Relaxed surfaces of Cs2HgSnS4 (C2/c)

Miller indices refer to the conventional cell with roughly a = 11.3 Å, b = 11.2 Å, c = 16.4 Å, beta = 101.5°. A slab's termination, or an adsorbate's site, needn't be the most stable one. Unless it was free, the lattice is the bulk crystal's, which may come from another functional.

A (001) slab (8 Cs, 4 Hg, 16 S and 4 Sn atoms), relaxed in r2SCAN+rVV10:
32
Lattice="7.9501 0 0 -0.0213 7.9501 0 0 0 30.1741" pbc="T T F"
S 4.893 0.187 8.14
S 5.027 4.044 8.201
Cs 0.717 0.1 8.932
Cs 0.597 4.172 8.892
Sn 4.697 2.1 9.54
Hg 4.538 6.113 9.685
S 2.699 2.237 10.852
S 2.481 5.95 11.047
S 6.66 2.159 11.082
S 6.721 6.154 11.259
Hg 2.701 0.074 12.342
Sn 6.621 0.181 12.561
Cs 4.585 4.187 13.255
Cs 0.705 4.15 13.425
S 0.617 0.506 13.916
S 4.699 0.359 13.969
S 6.571 4.259 16.205
S 2.703 4.112 16.258
Cs 2.614 0.468 16.749
Cs 6.685 0.431 16.919
Sn 4.649 4.437 17.613
Hg 0.619 4.544 17.832
S 4.528 6.414 18.915
S 4.61 2.459 19.092
S 0.817 6.618 19.127
S 0.621 2.382 19.322
Hg 6.71 6.455 20.489
Sn 6.573 2.518 20.635
Cs 2.602 4.518 21.242
Cs 2.722 0.446 21.282
S 6.242 0.574 21.973
S 6.377 4.431 22.034

A (100) slab (16 Cs, 8 Hg, 32 S and 8 Sn atoms), relaxed in r2SCAN+rVV10 with the first 20 atoms held:
64
Lattice="11.2281 0 0 0 16.4001 0 0 0 27.9516" pbc="T T F"
Hg 9.278 1.484 12.296
Hg 1.95 9.684 12.296
Sn 6.415 4.15 12.849
Sn 4.813 12.35 12.849
Cs 4.993 0.223 13.612
Cs 6.235 8.423 13.612
S 0.796 7.775 13.706
S 10.432 15.975 13.706
S 2.09 2.262 13.879
S 9.138 10.462 13.879
S 7.704 2.571 14.073
S 3.524 10.771 14.073
S 4.818 5.258 14.246
S 6.41 13.458 14.246
Cs 10.607 4.61 14.34
Cs 0.621 12.81 14.34
Sn 0.801 0.683 15.102
Sn 10.427 8.883 15.102
Hg 3.664 3.349 15.656
Hg 7.564 11.549 15.656
S 7.413 3.113 8.179
S 3.815 11.313 8.179
S 4.387 0.655 8.433
S 6.841 8.855 8.433
Cs 5.456 5.827 8.92
Cs 5.772 14.027 8.92
Sn 6.116 1.626 9.614
Sn 5.112 9.826 9.614
Hg 9.114 3.449 9.761
Hg 2.114 11.649 9.761
S 7.585 0.134 10.829
Cs 1.849 0.395 10.79
S 3.643 8.334 10.829
Cs 9.38 8.595 10.79
S 10.915 3.088 11.197
S 0.313 11.288 11.197
S 4.893 2.991 11.288
S 6.335 11.191 11.288
S 7.756 5.672 11.666
S 3.472 13.872 11.666
Cs 2.314 5.273 11.801
Cs 8.914 13.473 11.801
Cs 3.3 7.76 16.151
Cs 7.928 15.96 16.151
S 9.086 7.361 16.286
S 2.142 15.561 16.286
S 10.507 1.842 16.664
S 0.721 10.042 16.664
S 5.301 1.745 16.755
S 5.927 9.945 16.755
S 1.971 4.698 17.122
S 9.257 12.899 17.122
Cs 7.463 4.438 17.162
Cs 3.765 12.638 17.162
Hg 3.5 1.384 18.19
Hg 7.728 9.584 18.19
Sn 0.502 3.207 18.338
Sn 10.726 11.407 18.338
Cs 0.158 7.206 19.032
Cs 11.07 15.406 19.032
S 10.001 4.178 19.518
S 1.227 12.378 19.518
S 1.799 1.72 19.773
S 9.429 9.92 19.773

A (11-2) slab (16 Cs, 8 Hg, 32 S and 8 Sn atoms), relaxed in r2SCAN+rVV10 with the first 18 atoms held:
64
Lattice="7.9501 0 0 2.2727 21.0473 0 0 0 29.4853" pbc="T T F"
S 8.143 10.126 12.509
S 4.056 10.27 12.616
S 7.966 5.093 14.279
Hg 8.016 17.013 14.26
Cs 6.04 2.035 14.368
Cs 2.169 7.921 14.446
Cs 6.067 8.064 14.409
S 4.307 5.109 14.561
S 1.96 1.482 14.732
S 8.263 19.565 14.753
S 5.916 15.939 14.924
Cs 8.054 13.126 15.039
Cs 4.155 12.983 15.076
Cs 4.182 19.012 15.118
Hg 2.207 4.034 15.225
S 2.256 15.954 15.206
S 6.167 10.777 16.869
S 2.08 10.922 16.976
Hg 7.823 12.198 8.631
S 8.495 14.513 8.631
S 5.993 10.689 8.747
Cs 4.131 13.674 8.8
S 2.186 10.83 9.157
Cs 8.113 8 9.312
Cs 4.161 8.007 9.709
S 6.187 5.805 10.999
Sn 8.193 14.693 11.034
S 2.11 5.936 11.143
S 4.064 2.155 11.333
S 8.066 2.418 11.335
Hg 6.098 11.176 11.256
Cs 8.381 20.374 11.297
Sn 2.104 11.151 11.506
S 8.471 16.94 11.614
S 4.052 20.064 11.706
S 6.148 13.712 11.797
Sn 8.132 4.764 11.932
S 2.203 13.538 12.039
Cs 4.153 16.706 12.104
Hg 4.138 4.5 12.158
Sn 2.074 1.259 12.33
Sn 8.148 19.788 17.155
Hg 6.084 16.547 17.328
Cs 6.069 4.342 17.382
S 8.02 7.509 17.446
Sn 2.091 16.283 17.554
S 4.075 7.336 17.688
S 6.17 0.983 17.779
S 1.752 4.108 17.871
Sn 8.119 9.896 17.98
Cs 1.842 0.673 18.189
Hg 4.125 9.871 18.229
S 2.157 18.629 18.151
S 6.159 18.892 18.153
S 8.113 15.111 18.342
Sn 2.03 6.355 18.452
S 4.036 15.242 18.486
Cs 6.062 13.041 19.777
Cs 2.11 13.047 20.173
S 8.037 10.217 20.328
Cs 6.092 7.373 20.685
S 4.23 10.359 20.738
S 1.728 6.535 20.854
Hg 2.399 8.849 20.855

A (110) slab (16 Cs, 8 Hg, 32 S and 8 Sn atoms), relaxed in r2SCAN+rVV10:
64
Lattice="7.9501 0 0 2.3154 16.2359 0 0 0 31.6487" pbc="T T F"
S 5.804 11.28 8.077
Hg 8.099 11.436 8.295
S 2.462 11.037 8.48
S 1.734 0.648 8.96
Cs 6.006 0.555 8.989
Cs 2.119 5.507 10.105
Cs 6.065 5.643 10.247
Hg 5.946 10.067 10.227
Cs 4.237 13.572 10.284
S 8.109 8.324 10.395
Sn 2.135 9.649 10.418
S 4.067 8.267 10.682
S 8.187 13.894 10.65
Sn 2.075 1.475 11.105
S 4.093 2.83 11.132
S 8.033 2.973 11.409
S 2.167 10.981 12.469
Sn 8.097 12.436 12.479
S 6.119 11.077 12.553
S 4.34 16.089 12.858
Cs 6.018 0.389 13.053
Hg 4.113 3.807 13.545
Sn 8.112 4.079 13.618
S 2.088 5.501 13.666
S 6.185 5.512 13.654
Cs 4.142 8.336 14.24
Cs 8.041 8.514 14.169
Cs 4.128 13.081 14.605
S 8.388 13.535 14.604
Hg 2.222 1.068 15.161
S 7.973 2.465 15.339
S 4.311 2.321 15.47
S 5.891 10.523 16.179
S 2.229 10.379 16.31
Hg 7.979 11.775 16.488
S 4.129 15.545 17.045
Cs 8.389 15.999 17.044
Cs 6.059 4.508 17.408
Cs 2.16 4.33 17.48
S 4.016 7.331 17.994
S 8.113 7.343 17.983
Sn 2.089 8.765 18.03
Hg 6.088 9.036 18.104
Cs 4.183 12.455 18.596
S 8.177 12.991 18.791
S 4.083 1.766 19.096
Sn 2.105 0.408 19.17
S 8.034 1.863 19.18
S 2.169 9.871 20.24
S 6.108 10.014 20.517
Sn 8.127 11.368 20.544
S 6.134 4.577 20.966
S 4.33 15.186 20.998
Sn 8.067 3.195 21.231
S 2.093 4.52 21.254
Hg 4.255 2.777 21.422
Cs 4.136 7.2 21.402
Cs 8.28 15.508 21.365
Cs 8.082 7.337 21.543
S 8.467 12.196 22.689
Cs 4.196 12.289 22.659
S 7.74 1.807 23.169
Hg 2.102 1.408 23.353
S 4.398 1.564 23.572

A (11-1) slab (16 Cs, 8 Hg, 32 S and 8 Sn atoms), relaxed in r2SCAN+rVV10:
64
Lattice="7.9501 0 0 2.294 17.0321 0 0 0 30.6893" pbc="T T F"
Cs 6.111 3.592 8.002
S 1.714 3.085 8.226
S 4.034 6.083 9.239
S 7.999 6.307 9.388
Cs 8.072 12.066 9.412
Sn 2.03 4.852 9.716
Cs 4.097 11.941 9.67
S 5.951 14.761 9.682
Hg 7.799 16.186 10.129
S 2.145 14.776 10.154
S 6.144 9.512 10.502
S 2.051 9.542 10.625
Cs 1.845 0.682 10.714
Sn 8.074 8.17 10.945
S 6.147 1.334 10.975
Hg 4.092 7.865 10.995
S 1.958 4.029 12.004
Cs 5.97 4.75 11.958
Hg 6.048 14.347 12.195
Sn 2.06 14.231 12.463
S 8.094 12.923 13.052
S 4.023 13.013 13.143
S 7.934 7.455 13.221
Sn 5.847 0.65 13.302
Hg 2.193 6.117 13.425
S 4.248 7.448 13.438
S 6.113 16.481 13.648
S 10.112 16.272 13.813
Cs 2.143 10.092 14.242
Cs 6.044 10.227 14.192
S 6.098 2.557 14.653
Cs 1.835 2.113 14.848
Cs 6.052 5.786 15.841
S 1.788 5.342 16.036
Cs 8.037 14.839 16.447
Cs 4.136 14.704 16.497
S 8.019 8.659 16.877
S 4.067 8.45 17.042
S 3.638 0.451 17.251
Hg 5.693 1.782 17.265
Sn 2.039 7.249 17.387
S 7.903 0.444 17.469
S 6.157 11.918 17.546
S 2.087 12.008 17.637
Sn 8.121 10.7 18.227
Hg 4.132 10.584 18.494
Cs 1.916 3.149 18.732
S 5.929 3.87 18.685
Hg 3.795 0.034 19.694
S 1.739 6.565 19.714
Sn 10.056 16.761 19.744
Cs 6.041 7.217 19.976
S 8.13 15.389 20.064
S 4.036 15.419 20.187
S 8.035 10.155 20.535
Hg 2.381 8.746 20.56
Sn 5.857 3.047 20.973
S 4.229 10.17 21.008
Cs 6.083 12.99 21.019
S 7.837 1.592 21.301
Cs 2.108 12.865 21.277
S 3.853 1.816 21.45
S 6.172 4.814 22.464
Cs 1.775 4.307 22.687

A (021) slab (16 Cs, 8 Hg, 32 S and 8 Sn atoms), relaxed in r2SCAN+rVV10 with the first 26 atoms held:
64
Lattice="11.2582 0 0 -2.3591 17.0232 0 0 0 28.997" pbc="T T F"
S 1.337 16.263 12.44
S 6.838 16.585 12.553
Sn 1.088 9.332 12.904
S 4.965 4.734 12.989
Cs -0.443 5.374 13.027
Cs 6.428 1.595 13.356
S 0.917 2.13 13.414
S 8.082 7.565 13.49
Hg 8.362 14.726 13.57
S 2.453 7.465 13.779
S 6.6 12.845 14.136
Hg 2.172 0.061 14.394
Cs 5.348 9.569 14.492
Cs 1.192 13.369 14.505
Hg 6.727 5.854 14.603
S -0.06 10.093 14.861
S 4.088 15.473 15.219
Hg 9.436 8.212 15.427
S -1.542 15.372 15.507
S 7.982 3.784 15.583
Cs 2.471 4.319 15.641
Cs 9.342 0.541 15.97
S 3.934 1.181 16.008
Sn 5.452 13.606 16.093
S -0.298 6.353 16.444
S 5.203 6.674 16.557
S 2.693 9.624 7.959
Cs -0.189 11.737 8.855
Hg 2.351 7.555 9.034
S 1.314 14.681 9.093
S 0.741 0.181 9.927
Hg 3.045 10.301 10.21
S 2.32 5.574 10.311
Cs 7.624 5.839 10.576
Cs 3.295 2.287 10.718
Sn -0.159 15.392 10.759
S 9.29 2.977 10.939
S 5.102 8.267 10.942
S -0.073 8.774 10.96
Cs 4.174 14.465 11.427
Sn 10.663 1.246 11.715
S -1.467 13.591 11.694
Sn 3.837 6.573 11.964
Cs 8.436 10.58 12.213
S 2.75 11.113 12.419
S 3.79 11.825 16.578
Cs 9.362 12.358 16.784
Sn 2.703 16.364 17.033
Sn 9.494 4.668 17.282
S 8.007 9.347 17.303
Cs 2.366 8.473 17.57
S 6.613 14.164 18.037
S -0.391 2.938 18.058
S 1.438 14.671 18.055
Sn 6.699 7.546 18.238
Cs 5.604 3.628 18.279
Cs 1.275 0.076 18.421
S 6.579 0.34 18.686
Hg 3.495 12.637 18.787
S 8.158 5.733 19.07
S 5.226 8.257 19.904
Hg 4.189 15.383 19.963
Cs 6.729 11.201 20.142
S 3.847 13.314 21.038

A (021) slab (24 Cs, 12 Hg, 48 S and 12 Sn atoms), relaxed in r2SCAN+rVV10 with the first 26 atoms held:
96
Lattice="11.2582 0 0 -2.3591 17.0232 0 0 0 34.297" pbc="T T F"
S 4.088 15.473 15.219
Hg 9.436 8.212 15.427
S -1.542 15.372 15.507
S 7.982 3.784 15.583
Cs 2.471 4.319 15.641
Cs 9.342 0.541 15.97
S 3.934 1.181 16.008
Sn 5.452 13.606 16.093
S -0.298 6.353 16.444
S 5.203 6.674 16.557
S 3.988 11.866 16.815
Cs -1.523 12.32 17.102
Sn 2.723 16.39 17.066
Sn 9.446 4.697 17.231
Cs 2.434 8.766 17.195
S 8.181 9.221 17.482
S 6.966 14.412 17.74
S 1.209 14.733 17.853
Sn 6.717 7.48 18.204
S 10.594 2.883 18.289
Cs 5.186 3.522 18.327
S 6.546 0.279 18.714
Cs -1.561 16.767 18.656
S 2.453 5.714 18.79
Hg 2.733 12.874 18.87
S 8.082 5.613 19.078
S 2.791 9.844 8.049
Cs -0.137 11.882 8.839
Hg 2.392 7.756 9.077
S 1.39 14.819 9.137
S 0.688 0.173 9.991
S 2.324 5.726 10.282
Hg 3.115 10.465 10.319
Cs 7.506 5.79 10.534
Cs 3.144 2.413 10.76
Sn -0.071 15.499 10.826
S 9.153 2.894 10.98
S 5.115 8.352 11.017
S 0.046 8.931 10.975
Cs 4.136 14.464 11.498
S -1.317 13.637 11.73
Sn 10.537 1.164 11.76
Sn 3.821 6.656 11.993
Cs 8.51 10.649 12.264
S 1.392 16.479 12.494
S 2.873 11.178 12.571
S 6.748 16.461 12.616
S 4.958 4.78 12.92
Cs -0.47 5.356 12.911
Sn 1.168 9.435 12.959
Cs 6.482 1.643 13.313
S 8.114 7.528 13.441
S 0.745 2.108 13.462
Hg 8.392 14.736 13.513
S 2.42 7.491 13.836
S 6.625 12.808 14.178
Hg 2.107 0.111 14.377
Cs 5.455 9.552 14.544
Cs 1.173 13.532 14.473
Hg 6.775 5.862 14.682
S -0.087 10.156 14.847
S 0.998 10.931 19.45
Hg 5.394 15.224 19.615
Cs -0.262 7.554 19.824
Cs 6.714 11.534 19.753
Hg 1.163 3.952 19.92
S 5.544 8.278 20.119
S -1.509 13.595 20.461
S 2.525 1.955 20.835
Hg 3.777 6.35 20.784
S 4.055 13.558 20.856
Cs 8.046 2.42 20.984
Sn -0.257 11.652 21.338
Cs 1.381 15.731 21.386
S 7.212 16.306 21.377
S 5.421 4.626 21.681
S 9.296 9.908 21.726
S -0.481 4.607 21.803
Cs 3.659 10.437 22.033
Sn 8.348 14.43 22.304
Sn 3.992 2.899 22.537
S 2.228 7.449 22.567
Cs 8.033 6.622 22.799
S 5.375 1.169 23.317
S 0.864 12.155 23.322
S 7.055 12.734 23.28
Cs 0.126 1.65 23.537
Sn 0.982 5.588 23.471
Cs 4.663 15.297 23.763
Hg 9.054 10.621 23.978
S -1.413 15.36 24.015
S 2.582 3.89 24.306
S -0.479 6.267 25.16
Hg -1.481 13.33 25.22
Cs 1.048 9.204 25.458
S 9.378 11.242 26.248

A (10-1) slab (24 Cs, 12 Hg, 48 S and 12 Sn atoms), relaxed in r2SCAN+rVV10:
96
Lattice="11.2281 0 0 0 17.9467 0 0 0 31.4654" pbc="T T F"
S 7.305 4.286 8.121
S 9.537 13.26 8.121
Hg 8.8 5.909 9.173
Hg 8.042 14.882 9.173
Cs 10.087 2.442 9.276
Cs 6.755 11.415 9.276
S 7.816 8.252 9.522
S 9.026 17.225 9.522
Cs 2.436 7.977 9.713
Cs 3.178 16.951 9.713
S 4.46 2.177 9.954
S 1.154 11.151 9.954
Sn 6.144 3.775 10.167
Sn 10.698 12.748 10.167
S 10.915 5.743 10.385
S 5.927 14.716 10.385
S 4.915 5.81 10.875
S 0.699 14.783 10.875
Sn 6.459 7.65 11.377
Sn 10.383 16.623 11.377
S 0.613 0.534 11.789
S 5.001 9.508 11.789
S 7.718 3.244 11.934
S 9.124 12.218 11.934
Cs 6.244 0.011 12.046
Cs 2.003 3.652 11.954
Cs 10.598 8.985 12.046
Cs 3.611 12.625 11.954
Hg 9.372 5.256 12.333
Hg 7.47 14.229 12.333
S 2.109 6.919 13.165
S 3.505 15.893 13.165
S 7.803 7.091 13.274
S 9.039 16.064 13.274
Hg 3.7 8.806 13.986
Hg 1.914 17.78 13.986
Cs 4.987 5.031 14.335
Cs 0.627 14.004 14.335
S 3.519 1.826 14.477
S 2.095 10.8 14.477
S 10.539 4.583 14.576
S 6.303 13.556 14.576
Cs 8.993 1.407 14.663
Cs 7.849 10.381 14.663
Sn 0.828 6.369 15.092
Sn 4.786 15.342 15.092
S 5.332 8.245 15.733
S 10.589 8.245 15.733
S 0.282 17.218 15.733
S 6.253 17.218 15.733
Sn 4.786 1.148 16.373
Sn 0.828 10.121 16.373
Cs 7.849 6.109 16.803
Cs 8.993 15.083 16.803
S 6.303 2.934 16.89
S 10.539 11.907 16.89
S 2.095 5.69 16.988
S 3.519 14.664 16.988
Cs 0.627 2.486 17.131
Cs 4.987 11.459 17.131
Hg 3.7 7.684 17.479
Hg 1.914 16.657 17.479
S 9.039 0.426 18.191
S 7.803 9.399 18.191
S 3.505 0.597 18.3
S 2.109 9.571 18.3
Hg 7.47 2.261 19.133
Hg 9.372 11.234 19.133
Cs 10.598 7.505 19.419
Cs 6.244 16.479 19.419
Cs 3.611 3.865 19.511
S 9.124 4.272 19.532
Cs 2.003 12.838 19.511
S 7.718 13.246 19.532
S 5.001 6.982 19.676
S 0.613 15.956 19.676
Sn 6.459 8.84 20.088
Sn 10.383 17.814 20.088
S 0.699 1.707 20.591
S 4.915 10.68 20.591
S 5.927 1.774 21.08
S 10.915 10.747 21.08
Sn 10.698 3.742 21.299
Sn 6.144 12.716 21.299
S 1.154 5.339 21.512
S 4.46 14.313 21.512
Cs 2.436 8.513 21.753
Cs 3.178 17.486 21.753
S 7.816 8.238 21.944
S 9.026 17.212 21.944
Cs 6.755 5.075 22.19
Cs 10.087 14.048 22.19
Hg 8.042 1.608 22.293
Hg 8.8 10.581 22.293
S 9.537 3.23 23.345
S 7.305 12.204 23.345

A (22-3) slab (32 Cs, 16 Hg, 64 S and 16 Sn atoms), relaxed in r2SCAN+rVV10 with the first 72 atoms held:
128
Lattice="7.9501 0 0 -3.3834 37.456 0 0 0 32.2836" pbc="T T F"
S 0.498 17.172 12.427
S 2.607 35.992 12.501
Cs 6.04 2.069 12.69
Cs 0.438 20.643 12.693
Cs 4.129 16.813 12.768
Cs -1.474 35.387 12.771
S 1.96 1.464 12.96
S 4.068 20.284 13.035
S 0.016 5.101 13.099
S -1.585 23.49 13.196
S 2.399 23.687 13.194
S 0.51 26.977 13.165
S 4.374 27.102 13.294
S 4.307 5.07 13.38
Cs 2.169 7.864 13.722
Cs 6.067 8.012 13.709
Hg 2.207 3.902 13.86
Sn 4.383 22.451 14
Sn 2.451 25.971 14.14
Hg -1.553 25.833 14.347
Hg 0.442 32.392 14.525
Sn 4.389 32.254 14.733
Sn 2.456 35.774 14.873
Hg 0.066 16.867 15.012
Cs 4.155 12.757 15.164
Cs 0.104 12.905 15.151
S 5.916 15.699 15.493
S 2.466 31.123 15.579
S -1.621 31.248 15.708
S 4.44 34.538 15.678
S 0.474 34.735 15.676
S 6.155 0.485 15.838
S 2.256 15.668 15.773
S 0.313 19.305 15.912
Cs 6.094 3.956 16.104
Cs 0.363 22.838 16.102
Cs 1.835 0.126 16.179
Cs 4.182 18.7 16.182
S 1.774 3.597 16.446
S 4.233 22.233 16.371
S 2.289 25.87 16.51
S 4.071 6.803 16.607
S 0.105 7 16.605
S 6.167 10.29 16.576
S 2.08 10.415 16.705
S -1.371 25.839 16.791
Cs 4.442 28.633 17.133
Cs 0.39 28.781 17.12
Hg 4.48 24.671 17.271
Sn 2.089 5.764 17.411
Sn 0.156 9.284 17.551
Hg 4.104 9.146 17.759
Hg 6.098 15.705 17.936
Sn 2.095 15.567 18.144
Sn 0.162 19.087 18.284
Hg 5.722 0.18 18.423
Cs -1.522 33.526 18.575
Cs 2.376 33.674 18.562
S 0.239 36.468 18.904
S 0.172 14.436 18.99
S 4.035 14.561 19.119
S 2.146 17.851 19.089
S 6.13 18.048 19.087
S 0.477 21.254 19.249
S 4.529 36.437 19.184
S 5.969 2.618 19.323
Cs 6.019 6.151 19.513
Cs 0.417 24.725 19.515
Cs 1.888 2.013 19.593
Cs 4.107 20.895 19.59
S 1.939 5.546 19.782
S 4.047 24.366 19.857
S 5.996 11.531 8.441
Cs 0.157 8.777 8.648
Hg -0.132 13.045 8.616
S 2.171 11.599 8.896
Cs 4.158 8.715 8.976
Cs 4.12 14.457 9.032
S 0.533 15.319 9.046
Cs 2.806 37.446 9.088
S -1.656 36.949 9.625
S 4.078 2.649 9.745
S 0.116 2.943 9.771
S 6.184 6.331 9.96
S 2.118 6.427 10.115
Sn 2.066 1.612 10.545
Sn 0.182 5.172 10.729
Hg 4.142 4.867 10.911
Hg 6.09 11.591 10.993
Sn 2.085 11.51 11.266
Sn 0.224 15.072 11.443
S 6.133 13.963 12.015
Cs 2.413 29.545 12.015
S 0.243 32.28 12.008
S 0.166 10.339 12.081
Hg 2.233 33.595 12.089
S 4.057 10.463 12.165
S 2.184 13.756 12.226
Cs -1.512 29.451 12.437
S 4.506 32.361 12.36
Cs 6.057 12.087 19.846
S 0.039 9.177 19.924
S 2.361 27.782 20.057
S 0.489 31.075 20.118
Hg 2.312 7.943 20.195
S 4.379 31.199 20.203
S 4.302 9.258 20.275
Cs 2.132 11.993 20.269
S -1.587 27.576 20.268
Sn 4.321 26.466 20.84
Sn 2.461 30.028 21.017
Hg -1.545 29.947 21.291
Hg 0.403 36.671 21.373
Sn 4.364 36.366 21.554
Sn 5.863 2.47 21.738
S 2.427 35.111 22.169
S -1.639 35.207 22.324
S 7.813 1.139 22.513
S 3.851 1.433 22.539
S 6.201 4.589 22.659
Cs 1.74 4.093 23.195
S 4.013 26.219 23.238
Cs 0.426 27.081 23.251
Cs 0.388 32.823 23.308
S 2.374 29.939 23.388
Cs 4.388 32.761 23.636
Hg 4.677 28.493 23.667
S -1.45 30.007 23.843
